Relaxed structures from a DFT study of a Si dangling bond (backed by three Si) near the interface of HfO2 on Si(001)

They can include metastable forms and reference structures, such as a clean host or a free molecule. Learned potentials proposed many of the starting structures, and made any amorphous part.

A reaction's end (FH4Hf39O90Si104, net moment 1 μB), relaxed in r2SCAN:
238
Lattice="10.8885 0 0 0 10.8885 0 -0.3885 -0.5417 31.6355" pbc="T T T"
O 1.349 9.33 0.152
O 1.218 4.135 0.269
Si 7.657 8.366 0.369
Si 0.182 10.461 0.399
Si 5.382 10.7 0.422
Si 2.43 3.057 0.532
Si 7.469 3.164 0.722
Si 5.85 4.958 0.712
Si 0.005 5.173 0.653
Si 2.415 8.202 0.677
Si 1.261 1.294 1.669
Si 9.348 9.455 1.685
Si 6.563 1.321 1.834
Si 9.328 4.004 1.918
Si 4.001 4.085 1.919
Si 6.721 6.776 1.885
Si 3.953 9.482 1.869
Si 1.169 6.729 1.965
Si 8.038 -0.041 3.101
Si 10.751 2.58 3.137
Si 2.576 -0.006 3.168
Si 5.306 8.103 3.218
Si 10.652 8.132 3.195
Si 5.244 2.638 3.276
Si 2.614 5.421 3.265
Si 8.075 5.45 3.286
Si 9.382 1.278 4.534
Si 1.218 3.991 4.52
Si 1.183 9.5 4.515
Si 6.692 9.493 4.518
Si 3.901 1.292 4.619
Si 6.654 4.041 4.568
Si 3.939 6.781 4.616
Si 9.409 6.78 4.646
Si 5.317 -0.067 5.91
Si 10.725 -0.061 5.92
Si 2.551 2.671 5.944
Si 8.032 2.663 5.899
Si 5.295 5.392 5.948
Si 10.785 5.373 5.917
Si 2.545 8.142 5.915
Si 8.013 8.145 5.936
Si 1.19 1.307 7.283
Si 6.668 1.302 7.281
Si 3.927 4.028 7.307
Si 9.399 4.025 7.259
Si 1.228 6.743 7.299
Si 6.661 6.771 7.284
Si 3.939 9.474 7.266
Si 9.377 9.477 7.31
Si 2.578 -0.05 8.61
Si 5.302 2.657 8.649
Si 10.739 2.676 8.644
Si 8.044 5.402 8.602
Si 5.283 8.11 8.64
Si 8.014 -0.054 8.672
Si 2.58 5.389 8.683
Si 10.735 8.098 8.653
Si 3.915 1.29 10.001
Si 9.39 1.323 10.008
Si 1.207 4.012 10.039
Si 6.69 4.054 9.959
Si 3.959 6.75 10.029
Si 9.379 6.727 10.02
Si 1.24 9.47 9.973
Si 6.628 9.463 10.024
Si -0.104 -0.046 11.323
Si 8.042 2.724 11.337
Si 5.25 -0.065 11.383
Si 2.571 2.632 11.395
Si 5.334 5.365 11.355
Si 10.747 5.386 11.404
Si 2.589 8.127 11.357
Si 7.973 8.059 11.366
Si 6.609 1.401 12.624
Si 9.389 9.467 12.589
Si 3.979 3.996 12.703
Si 1.27 6.752 12.72
Si 1.223 1.261 12.79
Si 9.388 4.031 12.787
Si 6.635 6.694 12.799
Si 3.902 9.454 12.795
Si 8.017 0.018 13.804
Si -0.153 8.133 13.975
Si -0.095 2.676 14.136
Si 5.3 2.669 14.133
Si 2.692 5.392 14.056
Si 5.231 8.047 14.146
Si 2.56 -0.089 14.226
Si 8.006 5.342 14.193
Si 6.704 9.564 15.139
Si 9.278 1.29 15.295
Si 1.374 4.038 15.428
Si 9.475 6.752 15.377
Si 1.166 9.343 15.518
Si 3.989 1.275 15.566
Si 6.621 3.995 15.613
Si 3.921 6.685 15.646
Si 8.136 8.328 16.432
Si 0.246 5.674 16.64
Si 10.353 10.576 16.572
Si 5.585 -0.037 16.738
Si 1.941 7.448 16.695
Si 7.724 2.269 16.784
Si 2.929 2.939 16.876
Si 5.155 5.178 17.103
O 9.183 9.48 17.216
O 6.681 1.071 17.315
O 6.998 7.646 17.333
O 4.043 3.99 17.586
O 10.503 4.84 17.87
O 10.568 0.431 18.037
H 8.41 2.799 17.981
O 5.034 9.88 17.965
O 2.319 2.316 18.261
O 5.735 5.762 18.526
Hf 5.966 8.014 19.006
Hf 9.175 10.305 19.305
F 0.329 6.754 19.361
O 7.729 8.986 19.41
Hf 0.992 1.414 19.465
O 3.88 7.916 19.54
O 1.676 10.303 19.57
H 10.622 7.888 19.746
Hf 3.688 10.025 19.699
Hf 10.165 4.965 19.84
O 8.566 6.208 19.849
O 8.063 0.956 19.85
O 4.328 1.097 19.897
O 10.63 2.867 19.875
O 5.975 3.038 20.03
Hf 3.93 3.205 20.193
O 10.184 8.709 20.234
Hf 6.841 4.978 20.425
O 2.454 4.579 20.461
O 8.541 3.842 20.6
O 5.491 9.761 20.62
O 6.482 7.152 20.741
O 10.441 0.354 20.782
Hf 6.233 0.962 20.765
O 4.801 5.082 21.03
O 2.088 1.972 21.076
Hf 3.31 6.637 21.113
Hf 8.306 7.86 21.208
Hf 9.229 2.093 21.361
Hf 0.914 9.63 21.52
O 0.309 5.266 21.587
O 1.528 7.697 21.628
O 2.979 10.112 21.652
O 7.664 9.904 21.855
O 7.331 1.987 22.166
O 4.056 2.903 22.223
Hf 1.623 3.84 22.27
O 4.4 7.7 22.302
O 9.119 6.397 22.432
O 6.897 4.979 22.474
O 5.26 0.518 22.634
O -0.247 2.842 22.603
Hf 5.673 9.147 22.747
Hf 3.213 0.925 22.758
O 10.178 8.772 22.809
O 3.024 5.457 22.917
Hf 0.153 6.78 22.996
Hf 5.014 4.556 23.204
O 7.377 7.986 23.235
O 1.081 -0.216 23.285
O 9.206 0.796 23.437
O 2.032 2.295 23.686
Hf 8.627 9.783 23.713
Hf 7.832 6.023 24.025
Hf 0.206 1.504 24.114
Hf 6.825 1.522 24.085
O 0.87 5.066 24.077
O 6 3.272 24.363
O 1.638 7.759 24.36
O 6.681 10.386 24.407
O 3.315 -0.204 24.502
O 5.726 6.019 24.507
O 4.961 8.627 24.745
O 9.938 6.681 24.842
Hf 2.619 6.014 24.943
O 3.678 4.265 25.085
O 8.553 4.44 25.22
Hf 1.678 9.6 25.285
O 5.161 1.374 25.602
O 0.262 2.884 25.561
O 8.872 9.639 25.703
O 0.742 0.422 25.815
O 8.005 1.538 25.782
Hf 10.526 4.83 25.778
O 7.654 7.074 25.834
Hf 4.801 10.314 25.896
Hf 5.675 7.289 26.088
Hf 4.391 3.022 26.411
O 3.669 6.856 26.484
O 1.423 5.682 26.553
Hf 9.416 7.796 26.571
O 0.359 8.731 26.739
O 3.077 9.514 26.792
Hf 7.815 3.309 26.865
O 5.956 4.204 26.892
O 6.242 9.228 27.04
Hf 8.026 -0.111 27.32
Hf 0.496 1.848 27.379
O 2.523 2.718 27.352
O 9.79 3.407 27.373
O 9.902 6.019 27.516
O 4.51 0.35 27.945
O 9.836 0.517 27.877
O 7.121 1.723 28.041
Hf 2.352 6.691 28.12
O 6.13 6.754 28.098
O 8.905 8.92 28.218
O 1.452 0.239 28.563
O 3.693 5.309 28.677
Hf -0.051 9.738 28.692
O 4.752 2.973 28.765
O 7.838 4.352 28.75
Hf 3.146 9.952 28.819
Hf 5.871 4.913 28.879
Hf 10.11 4.653 29.029
O 1.663 8.483 29.001
O 0.55 2.999 29.106
O 6.947 -0.428 29.192
Hf 2.526 3.641 29.165
O 1.218 5.392 29.189
O 4.4 8.457 29.238
Hf 6.385 8.493 29.174
Hf 5.651 1.188 29.288
O 7.502 7.347 30.475
O 10.227 10.235 30.522
O 4.445 -0.031 30.649
O 2.804 2.426 30.732
O 5.372 4.866 30.796
H 7.291 2.282 30.878
O 9.791 5.12 30.927
H 2.678 6.983 31.156
O 6.111 9.01 31.568

A reaction's end (FH4Hf39O90Si104, net moment 1 μB), relaxed in r2SCAN:
238
Lattice="10.8885 0 0 0 10.8885 0 -0.3885 -0.5417 31.6355" pbc="T T T"
O 1.35 9.364 0.149
O 1.206 4.159 0.266
Si 7.656 8.39 0.378
Si 0.172 10.486 0.388
Si 5.379 10.718 0.419
Si 2.415 3.079 0.538
Si 10.878 5.197 0.636
Si 7.464 3.187 0.724
Si 5.846 4.98 0.712
Si 2.409 8.23 0.675
Si 1.243 1.323 1.667
Si 9.341 9.488 1.686
Si 6.551 1.348 1.831
Si 9.317 4.037 1.916
Si 3.988 4.118 1.915
Si 6.709 6.804 1.885
Si 3.943 9.513 1.867
Si 1.15 6.759 1.951
Si 8.029 -0.005 3.099
Si 10.74 2.616 3.135
Si 2.565 0.029 3.161
Si 5.298 8.138 3.215
Si 10.643 8.165 3.188
Si 5.233 2.672 3.27
Si 2.599 5.458 3.256
Si 8.066 5.485 3.284
Si 9.367 1.32 4.53
Si 1.204 4.032 4.516
Si 1.17 9.539 4.505
Si 6.679 9.532 4.514
Si 3.887 1.332 4.613
Si 6.641 4.079 4.56
Si 3.924 6.823 4.608
Si 9.397 6.821 4.643
Si 5.305 -0.023 5.905
Si 10.713 -0.019 5.909
Si 2.539 2.714 5.94
Si 8.018 2.708 5.893
Si 5.282 5.435 5.937
Si 10.773 5.417 5.916
Si 2.533 8.19 5.904
Si 8 8.188 5.931
Si 1.173 1.352 7.274
Si 6.653 1.353 7.274
Si 3.915 4.076 7.299
Si 9.377 4.074 7.254
Si 1.221 6.795 7.29
Si 6.643 6.817 7.274
Si 3.919 9.525 7.26
Si 9.363 9.526 7.3
Si 2.562 0.005 8.608
Si 5.291 2.712 8.645
Si 10.723 2.725 8.63
Si 8.021 5.452 8.6
Si 10.724 8.149 8.639
Si 5.263 8.158 8.626
Si 8.003 0 8.661
Si 2.578 5.447 8.674
Si 3.898 1.358 9.996
Si 9.371 1.382 10.001
Si 1.19 4.075 10.009
Si 6.666 4.111 9.97
Si 3.958 6.801 10.036
Si 9.365 6.783 10.002
Si 1.221 9.521 9.964
Si 6.604 9.519 9.996
Si -0.118 0.017 11.311
Si 8.027 2.784 11.338
Si 7.951 8.119 11.33
Si 2.57 8.175 11.346
Si 5.238 -0.005 11.362
Si 2.559 2.729 11.379
Si 5.327 5.426 11.395
Si 10.73 5.433 11.381
Si 9.342 9.535 12.549
Si 6.582 1.467 12.614
Si 1.212 1.36 12.748
Si 3.93 4.081 12.749
Si 1.242 6.794 12.7
Si 9.384 4.091 12.786
Si 6.676 6.758 12.811
Si 3.889 9.514 12.762
Si 7.995 0.088 13.796
Si 10.669 8.169 13.895
Si -0.107 2.747 14.14
Si 5.273 2.727 14.135
Si 2.603 5.458 14.136
Si 5.235 8.112 14.104
Si 2.562 0.028 14.151
Si 8.057 5.403 14.242
Si 6.656 9.649 15.114
Si 9.255 1.369 15.284
Si 1.08 9.483 15.298
Si 9.527 6.845 15.446
Si 1.308 4.067 15.509
Si 3.966 1.332 15.574
Si 6.613 4.053 15.596
Si 3.972 6.756 15.622
Si 8.084 8.403 16.392
Si 10.319 -0.249 16.531
Si 2.136 7.853 16.589
Si 5.581 0.013 16.767
Si 7.704 2.336 16.779
Si 2.9 2.99 16.916
Si 5.163 5.215 17.097
O 9.109 9.585 17.15
O 6.659 1.151 17.305
Si 0.182 6.65 17.281
O 6.987 7.668 17.298
O 4.026 4.055 17.546
F 2.63 8.94 17.746
O 10.639 0.403 18.006
H 8.403 2.878 17.971
O 5.12 9.91 17.995
H 10.587 7.799 18.104
O 0.155 5.343 18.234
O 2.39 2.325 18.317
O 5.78 5.745 18.517
Hf 6.008 7.98 19.036
Hf 9.255 10.217 19.297
O 7.759 8.948 19.406
Hf 1.012 1.383 19.477
O 3.943 7.802 19.581
O 1.65 10.312 19.633
Hf 3.657 9.921 19.658
O 10.575 2.809 19.778
O 8.639 6.126 19.818
O 8.09 0.863 19.857
O 4.325 0.998 19.939
O 5.981 2.977 20.001
Hf 10.153 4.821 19.965
Hf 3.959 3.118 20.217
O 10.127 8.743 20.336
Hf 6.848 4.921 20.427
O 2.498 4.517 20.498
O 8.519 3.755 20.65
O 5.482 9.656 20.597
O 6.559 7.082 20.73
O 10.476 0.37 20.786
Hf 6.25 0.817 20.756
O 4.836 5.016 21.044
O 2.099 1.944 21.084
Hf 3.349 6.563 21.134
Hf 8.409 7.826 21.167
Hf 9.207 1.982 21.378
O 0.36 5.248 21.547
Hf 0.875 9.558 21.492
O 1.532 7.615 21.578
O 2.991 10.007 21.631
O 7.605 9.887 21.882
O 7.301 1.901 22.155
O 4.084 2.832 22.247
Hf 1.675 3.778 22.295
O 4.449 7.6 22.328
O 9.155 6.328 22.412
O 6.92 4.924 22.48
O 5.256 0.417 22.635
O -0.219 2.799 22.556
Hf 3.213 0.824 22.729
Hf 5.691 9.073 22.744
O 3.057 5.389 22.938
O 10.191 8.716 22.874
Hf 0.176 6.744 23.003
Hf 5.046 4.495 23.219
O 7.425 7.945 23.236
O 1.095 -0.263 23.257
O 9.22 0.751 23.395
O 2.054 2.225 23.681
Hf 8.618 9.734 23.713
Hf 7.849 5.99 24.007
Hf 0.219 1.457 24.085
Hf 6.796 1.464 24.073
O 0.88 5.018 24.059
O 1.659 7.703 24.346
O 6.056 3.24 24.394
O 6.676 10.333 24.45
O 3.315 -0.283 24.486
O 5.741 5.969 24.51
O 4.974 8.563 24.747
O 9.952 6.636 24.838
Hf 2.641 5.96 24.947
O 3.689 4.204 25.096
O 8.564 4.406 25.201
Hf 1.676 9.553 25.266
O 0.264 2.838 25.537
O 5.126 1.33 25.559
O 8.883 9.599 25.699
O 0.739 0.376 25.793
O 8.008 1.492 25.753
Hf 10.529 4.783 25.764
O 7.665 7.028 25.834
Hf 4.811 10.26 25.876
Hf 5.687 7.235 26.091
Hf 4.381 2.961 26.426
O 1.427 5.632 26.542
O 3.675 6.806 26.489
Hf 9.423 7.754 26.565
O 0.368 8.683 26.734
Hf 7.799 3.272 26.818
O 3.078 9.464 26.78
O 5.939 4.168 26.891
O 6.246 9.183 27.043
Hf 8.023 -0.147 27.296
O 9.776 3.36 27.346
Hf 0.486 1.807 27.358
O 2.51 2.677 27.351
O 9.905 5.972 27.503
O 4.508 0.323 27.919
O 9.832 0.475 27.86
O 7.103 1.689 27.999
Hf 2.334 6.648 28.111
O 6.131 6.719 28.109
O 8.91 8.878 28.211
O 1.447 0.203 28.546
O 7.835 4.311 28.728
O 3.678 5.277 28.686
Hf -0.056 9.703 28.687
O 4.74 2.94 28.77
Hf 3.142 9.915 28.79
Hf 5.866 4.875 28.871
Hf 10.082 4.606 29.011
O 1.662 8.448 28.998
O 0.528 2.959 29.091
O 6.955 -0.451 29.179
Hf 2.502 3.612 29.159
O 1.2 5.354 29.178
Hf 6.393 8.471 29.167
Hf 5.649 1.154 29.266
O 4.414 8.453 29.254
O 7.514 7.362 30.491
O 10.216 10.239 30.508
O 4.45 -0.022 30.643
O 2.785 2.424 30.742
O 5.384 4.87 30.791
H 7.288 2.307 30.881
O 9.773 5.116 30.904
H 2.674 7.006 31.159
O 6.111 9.029 31.582

A reaction's end (FH4Hf39O90Si104, net moment 1 μB), relaxed in r2SCAN:
238
Lattice="10.8885 0 0 0 10.8885 0 -0.3885 -0.5417 31.6355" pbc="T T T"
O 1.346 9.367 0.153
O 1.201 4.162 0.267
Si 7.648 8.395 0.375
Si 0.167 10.487 0.394
Si 5.378 10.73 0.426
Si 2.411 3.082 0.531
Si 10.874 5.199 0.643
Si 7.461 3.189 0.727
Si 5.838 4.98 0.715
Si 2.406 8.232 0.678
Si 1.242 1.324 1.669
Si 9.338 9.485 1.69
Si 6.553 1.351 1.841
Si 9.314 4.036 1.922
Si 3.985 4.112 1.917
Si 6.706 6.805 1.885
Si 3.943 9.514 1.869
Si 1.151 6.759 1.956
Si 8.029 -0.008 3.106
Si 10.739 2.614 3.14
Si 2.563 0.028 3.165
Si 5.295 8.136 3.219
Si 10.642 8.162 3.196
Si 5.231 2.671 3.277
Si 2.598 5.453 3.26
Si 8.063 5.484 3.288
Si 9.37 1.314 4.537
Si 1.205 4.028 4.523
Si 1.171 9.535 4.513
Si 6.68 9.527 4.521
Si 3.887 1.327 4.62
Si 6.641 4.077 4.568
Si 3.925 6.816 4.613
Si 9.396 6.815 4.649
Si 5.305 -0.03 5.912
Si 10.715 -0.024 5.919
Si 2.54 2.708 5.947
Si 8.019 2.701 5.9
Si 5.283 5.43 5.946
Si 10.773 5.411 5.923
Si 2.534 8.181 5.912
Si 8.002 8.182 5.94
Si 1.178 1.345 7.285
Si 6.656 1.343 7.282
Si 3.916 4.069 7.307
Si 9.383 4.063 7.263
Si 1.219 6.787 7.3
Si 6.647 6.809 7.285
Si 3.926 9.513 7.268
Si 9.367 9.518 7.311
Si 2.566 -0.01 8.613
Si 10.727 2.715 8.646
Si 8.029 5.443 8.608
Si 5.271 8.15 8.64
Si 8.006 -0.011 8.671
Si 5.292 2.702 8.651
Si 2.574 5.435 8.682
Si 10.728 8.144 8.656
Si 3.902 1.336 9.999
Si 9.379 1.365 10.014
Si 1.195 4.062 10.031
Si 6.673 4.1 9.971
Si 3.951 6.793 10.038
Si 9.372 6.771 10.016
Si 1.229 9.516 9.985
Si 6.619 9.506 10.016
Si -0.113 0.006 11.339
Si 8.033 2.769 11.341
Si 5.242 -0.018 11.372
Si 2.561 2.692 11.385
Si 5.322 5.414 11.378
Si 10.739 5.431 11.404
Si 7.967 8.105 11.355
Si 2.576 8.167 11.366
Si 6.595 1.447 12.618
Si 9.373 9.507 12.592
Si 3.952 4.045 12.722
Si 1.259 6.787 12.733
Si 1.213 1.344 12.789
Si 9.382 4.079 12.79
Si 6.649 6.747 12.801
Si 3.899 9.504 12.783
Si 8.004 0.066 13.797
Si -0.171 8.165 13.98
Si 5.29 2.716 14.128
Si 2.661 5.429 14.101
Si 5.245 8.107 14.129
Si 2.568 -0.003 14.188
Si -0.111 2.745 14.164
Si 8.014 5.385 14.208
Si 6.697 9.624 15.144
Si 9.255 1.341 15.291
Si 9.47 6.79 15.428
Si 1.152 9.459 15.44
Si 1.326 4.1 15.527
Si 3.983 1.332 15.563
Si 6.61 4.043 15.607
Si 3.964 6.739 15.621
Si 8.115 8.374 16.435
Si 10.34 -0.258 16.556
Si 2.032 7.638 16.585
Si 5.574 0.019 16.746
Si 0.374 5.913 16.68
Si 7.707 2.319 16.78
Si 2.926 2.973 16.906
Si 5.158 5.222 17.107
O 9.193 9.509 17.19
O 6.665 1.136 17.32
O 6.973 7.679 17.313
O 4.037 4.043 17.569
O 10.586 0.462 18.014
H 8.414 2.867 17.968
O 5.024 9.936 17.955
O 2.37 2.331 18.305
O 0.152 5.519 18.299
O 5.748 5.777 18.529
H 1.066 6.029 18.828
Hf 5.985 8.021 19.039
F 1.94 6.634 19.263
Hf 9.238 10.25 19.298
O 7.734 8.998 19.4
Hf 0.989 1.411 19.473
O 3.964 7.958 19.532
O 1.66 10.302 19.52
Hf 3.666 9.997 19.68
O 10.549 2.858 19.764
O 8.562 6.134 19.784
O 8.081 0.908 19.885
O 4.344 1.064 19.935
O 5.982 3.034 20.028
Hf 10.055 4.845 20.048
Hf 3.948 3.139 20.206
O 10.122 8.751 20.281
Hf 6.798 4.968 20.437
O 2.442 4.447 20.521
O 5.493 9.738 20.606
O 8.486 3.787 20.736
O 10.474 0.388 20.776
Hf 6.244 0.859 20.785
O 6.533 7.148 20.755
O 4.767 5.075 21.003
Hf 3.216 6.577 21.015
O 2.066 1.912 21.096
Hf 8.391 7.886 21.176
Hf 9.186 1.988 21.407
O 0.347 5.295 21.545
Hf 0.849 9.584 21.473
O 2.941 10.069 21.616
O 1.489 7.683 21.674
O 7.606 9.899 21.873
O 7.287 1.926 22.198
O 4.039 2.873 22.244
O 4.355 7.66 22.226
Hf 1.656 3.79 22.311
O 9.109 6.331 22.378
O 6.85 4.955 22.483
O 5.223 0.448 22.647
O -0.232 2.824 22.556
Hf 3.188 0.852 22.74
Hf 5.638 9.044 22.709
O 10.112 8.732 22.824
O 3.001 5.456 22.898
Hf 0.129 6.783 23.009
Hf 4.97 4.556 23.198
O 7.39 7.964 23.242
O 1.049 -0.268 23.271
O 9.225 0.764 23.374
O 2.031 2.24 23.697
Hf 8.569 9.77 23.719
Hf 7.805 6.013 24.003
Hf 0.196 1.469 24.091
Hf 6.724 1.503 24.1
O 0.84 5.047 24.059
O 5.929 3.267 24.404
O 1.591 7.737 24.373
O 3.277 -0.266 24.491
O 5.699 6.004 24.501
O 6.65 10.37 24.459
O 4.939 8.579 24.726
O 9.898 6.662 24.829
Hf 2.591 6.01 24.933
O 3.623 4.254 25.061
O 8.522 4.425 25.198
Hf 1.639 9.581 25.273
O 0.225 2.863 25.534
O 5.082 1.343 25.578
O 7.97 1.534 25.744
O 8.856 9.623 25.703
O 0.706 0.403 25.801
Hf 10.493 4.808 25.76
O 7.626 7.043 25.836
Hf 4.777 10.271 25.871
Hf 5.651 7.257 26.094
Hf 4.361 3.018 26.376
O 1.387 5.665 26.535
O 3.64 6.827 26.484
Hf 9.383 7.777 26.57
O 0.327 8.707 26.744
Hf 7.777 3.304 26.838
O 3.048 9.475 26.783
O 5.916 4.208 26.883
O 6.209 9.195 27.037
Hf 7.993 -0.121 27.296
O 2.491 2.709 27.33
Hf 0.463 1.835 27.358
O 9.754 3.388 27.351
O 9.871 5.995 27.504
O 4.48 0.328 27.926
O 9.801 0.502 27.86
O 7.079 1.714 27.999
Hf 2.302 6.671 28.106
O 6.098 6.742 28.111
O 8.87 8.903 28.213
O 1.42 0.224 28.543
O 7.805 4.335 28.735
O 3.653 5.304 28.683
Hf -0.085 9.727 28.683
O 4.715 2.965 28.753
Hf 3.114 9.93 28.792
Hf 5.834 4.898 28.874
Hf 10.069 4.63 29.016
O 1.633 8.465 28.997
O 0.514 2.98 29.089
Hf 2.492 3.628 29.146
O 6.927 -0.428 29.169
O 1.176 5.373 29.173
Hf 6.372 8.491 29.17
Hf 5.615 1.177 29.26
O 4.392 8.478 29.266
O 7.496 7.369 30.485
O 10.203 10.241 30.515
O 4.446 0.003 30.657
O 2.775 2.436 30.729
O 5.359 4.872 30.795
H 7.286 2.307 30.885
O 9.764 5.122 30.913
H 2.667 7.01 31.158
O 6.108 9.041 31.58

A reaction's end (FH4Hf39O90Si104, net moment 1 μB), relaxed in r2SCAN:
238
Lattice="10.8885 0 0 0 10.8885 0 -0.3885 -0.5417 31.6355" pbc="T T T"
O 1.363 9.351 0.155
O 1.218 4.151 0.274
Si 7.658 8.369 0.382
Si 0.174 10.46 0.404
Si 5.397 10.711 0.444
Si 2.41 3.052 0.558
Si 7.477 3.165 0.738
Si 5.852 4.954 0.722
Si 10.879 5.176 0.656
Si 2.421 8.215 0.684
Si 1.244 1.298 1.687
Si 9.35 9.457 1.701
Si 6.572 1.329 1.859
Si 9.328 4.01 1.939
Si 3.998 4.086 1.926
Si 6.719 6.779 1.893
Si 3.958 9.493 1.879
Si 1.163 6.74 1.96
Si 8.048 -0.03 3.119
Si 2.578 0.006 3.177
Si 10.75 2.591 3.159
Si 5.311 8.115 3.227
Si 10.659 8.14 3.206
Si 5.248 2.65 3.29
Si 2.613 5.434 3.265
Si 8.078 5.464 3.299
Si 1.223 4.009 4.532
Si 1.189 9.514 4.525
Si 6.697 9.505 4.53
Si 3.903 1.307 4.631
Si 9.385 1.29 4.553
Si 6.658 4.057 4.58
Si 3.941 6.795 4.62
Si 9.413 6.794 4.659
Si 5.325 -0.049 5.92
Si 10.736 -0.045 5.932
Si 8.037 2.682 5.912
Si 10.792 5.392 5.933
Si 2.555 8.162 5.922
Si 8.022 8.163 5.949
Si 2.559 2.691 5.957
Si 5.301 5.413 5.955
Si 1.198 1.327 7.295
Si 6.674 1.323 7.292
Si 9.403 4.044 7.272
Si 3.937 4.052 7.316
Si 1.24 6.768 7.309
Si 6.668 6.791 7.293
Si 3.947 9.495 7.278
Si 9.387 9.498 7.32
Si 2.59 -0.024 8.621
Si 8.05 5.425 8.615
Si 5.296 8.134 8.65
Si 8.029 -0.028 8.68
Si 5.313 2.685 8.659
Si 10.748 2.698 8.656
Si 2.597 5.419 8.692
Si 10.752 8.127 8.664
Si 3.925 1.323 10.009
Si 9.399 1.349 10.024
Si 1.222 4.042 10.039
Si 6.696 4.08 9.978
Si 3.976 6.778 10.045
Si 9.397 6.751 10.021
Si 1.253 9.502 9.99
Si 6.643 9.491 10.027
Si -0.084 -0.005 11.344
Si 5.269 -0.027 11.38
Si 2.585 2.676 11.402
Si 8.051 2.75 11.353
Si -0.122 5.411 11.405
Si 5.345 5.394 11.382
Si 7.997 8.089 11.36
Si 2.607 8.16 11.371
Si 6.608 1.438 12.642
Si 9.405 9.497 12.592
Si 3.983 4.027 12.737
Si 1.287 6.775 12.725
Si 1.24 1.323 12.807
Si 9.412 4.057 12.79
Si 6.678 6.724 12.798
Si 3.922 9.508 12.791
Si 8.03 0.051 13.799
Si -0.134 8.156 13.97
Si 2.678 5.416 14.099
Si 5.279 8.103 14.108
Si 2.602 -0.006 14.223
Si -0.086 2.727 14.175
Si 5.292 2.689 14.169
Si 8.051 5.367 14.201
Si 6.732 9.6 15.142
Si 9.28 1.313 15.3
Si 9.521 6.77 15.401
Si 1.348 4.093 15.529
Si 1.192 9.432 15.453
Si 3.978 1.326 15.647
Si 6.662 4.018 15.604
Si 4.01 6.736 15.593
Si 8.168 8.344 16.414
Si 2.041 7.575 16.572
Si 10.368 10.591 16.552
Si 5.587 -0.031 16.746
Si 0.367 5.861 16.724
Si 7.724 2.273 16.797
Si 2.934 3.028 16.969
Si 5.226 5.239 17.068
O 9.233 9.467 17.198
O 6.676 1.089 17.327
O 7.054 7.654 17.333
O 4.096 4.093 17.515
O 5.088 9.829 17.948
F 2.703 0.228 17.966
O 10.606 0.427 18.01
H 8.428 2.811 17.986
O 0.002 5.427 18.234
O 2.365 2.65 18.459
O 5.754 5.809 18.512
H 3.212 7.569 18.621
Hf 6.018 8.054 19
Hf 9.287 10.195 19.316
Hf 1.073 1.314 19.39
O 3.721 7.822 19.428
O 7.74 8.972 19.419
Hf 3.568 10.126 19.592
O 1.498 10.113 19.694
O 10.619 2.767 19.771
O 8.083 0.832 19.852
Hf 10.122 4.789 19.946
O 8.588 6.115 19.881
O 4.321 1.07 19.981
O 5.941 3.019 19.99
Hf 3.908 3.167 20.198
Hf 6.801 4.932 20.415
O 10.075 8.687 20.359
O 2.425 4.549 20.542
O 5.389 9.651 20.515
O 8.489 3.724 20.581
O 6.483 7.119 20.705
O 10.467 0.353 20.788
Hf 6.251 0.802 20.76
O 4.776 5.037 21.034
O 2.058 1.902 21.073
Hf 3.227 6.498 21.214
Hf 8.353 7.789 21.173
Hf 9.205 1.969 21.33
Hf 0.826 9.519 21.533
O 0.276 5.217 21.571
O 1.469 7.577 21.63
O 2.946 10.065 21.615
O 7.487 9.913 21.895
O 7.294 1.902 22.129
O 4.372 7.638 22.232
O 3.998 2.862 22.25
Hf 1.6 3.734 22.305
O 6.867 4.937 22.46
O 9.087 6.312 22.454
O 5.226 0.434 22.622
O -0.271 2.768 22.572
Hf 3.182 0.843 22.728
Hf 5.62 9.088 22.721
O 10.102 8.683 22.893
O 3.005 5.393 22.963
Hf 0.102 6.709 23.035
Hf 5.01 4.474 23.222
O 7.346 7.94 23.226
O 1.027 -0.313 23.314
O 9.151 0.722 23.414
O 1.985 2.201 23.691
Hf 8.541 9.705 23.722
Hf 7.783 5.977 24.023
Hf 0.153 1.416 24.106
Hf 6.794 1.459 24.053
O 0.828 4.984 24.077
O 6.069 3.237 24.34
O 1.609 7.671 24.372
O 3.276 -0.284 24.48
O 5.672 5.965 24.507
O 6.602 10.335 24.468
O 4.912 8.552 24.722
O 9.901 6.61 24.866
Hf 2.586 5.925 24.98
O 3.654 4.171 25.11
O 8.506 4.396 25.214
Hf 1.631 9.54 25.262
O 0.195 2.81 25.549
O 5.086 1.354 25.552
O 8.822 9.585 25.703
O 0.703 0.362 25.821
O 7.967 1.482 25.763
Hf 10.469 4.757 25.784
O 7.601 7.026 25.836
Hf 4.782 10.271 25.85
Hf 5.622 7.24 26.094
Hf 4.308 2.931 26.473
O 3.618 6.784 26.51
O 1.371 5.592 26.565
Hf 9.37 7.74 26.577
O 0.311 8.67 26.736
Hf 7.741 3.258 26.83
O 3.048 9.45 26.768
O 5.88 4.143 26.892
O 6.184 9.173 27.038
Hf 7.973 -0.154 27.302
Hf 0.428 1.792 27.376
O 2.438 2.668 27.382
O 9.721 3.348 27.361
O 9.849 5.961 27.522
O 4.457 0.334 27.912
O 9.782 0.457 27.878
O 7.064 1.682 28.013
Hf 2.268 6.618 28.131
O 6.067 6.712 28.113
O 8.854 8.864 28.22
O 1.401 0.184 28.557
O 7.779 4.307 28.735
O 3.615 5.26 28.719
Hf -0.102 9.686 28.695
O 4.686 2.931 28.776
Hf 3.099 9.895 28.757
Hf 5.806 4.865 28.875
Hf 10.012 4.591 29.032
O 1.623 8.427 28.989
O 0.46 2.941 29.118
O 6.909 -0.462 29.17
Hf 2.43 3.595 29.196
O 1.133 5.337 29.202
Hf 6.366 8.458 29.177
Hf 5.599 1.143 29.275
O 4.39 8.478 29.288
O 7.497 7.343 30.49
O 10.197 10.203 30.526
O 4.471 -0.001 30.685
O 2.757 2.386 30.749
O 5.371 4.845 30.802
H 7.3 2.278 30.898
O 9.744 5.085 30.935
H 2.68 6.993 31.163
O 6.121 9.018 31.594
